Relaxed crystal structures

Zr2GaSi (Amm2), relaxed in r2SCAN:
{"group": "Amm2", "cell": {"a": 3.803, "b": 3.848, "c": 10.082}, "sites": [["Zr", "2a", 0, 0, 0], ["Zr", "2b", 0.5, 0, 0.2869], ["Ga", "2a", 0, 0, 0.7241], ["Si", "2b", 0.5, 0, 0.5628]]}

MgZrGa2 (P4/mmm), relaxed in r2SCAN:
{"group": "P4/mmm", "cell": {"a": 4.221, "c": 4.001}, "sites": [["Mg", "1a", 0, 0, 0], ["Zr", "1c", 0.5, 0.5, 0], ["Ga", "2e", 0, 0.5, 0.5]]}

LiZrGa2 (P4/mmm), relaxed in r2SCAN:
{"group": "P4/mmm", "cell": {"a": 4.104, "c": 3.961}, "sites": [["Li", "1a", 0, 0, 0], ["Zr", "1c", 0.5, 0.5, 0], ["Ga", "2e", 0, 0.5, 0.5]]}

ZrGaAl2 (I4/mmm), relaxed in r2SCAN:
{"group": "I4/mmm", "cell": {"a": 3.911, "c": 9.122}, "sites": [["Zr", "2a", 0, 0, 0], ["Ga", "2b", 0, 0, 0.5], ["Al", "4d", 0, 0.5, 0.25]]}

Rh2ZrGa (I4/mmm), relaxed in r2SCAN:
{"group": "I4/mmm", "cell": {"a": 4.223, "c": 6.964}, "sites": [["Rh", "4d", 0, 0.5, 0.25], ["Zr", "2a", 0, 0, 0], ["Ga", "2b", 0, 0, 0.5]]}
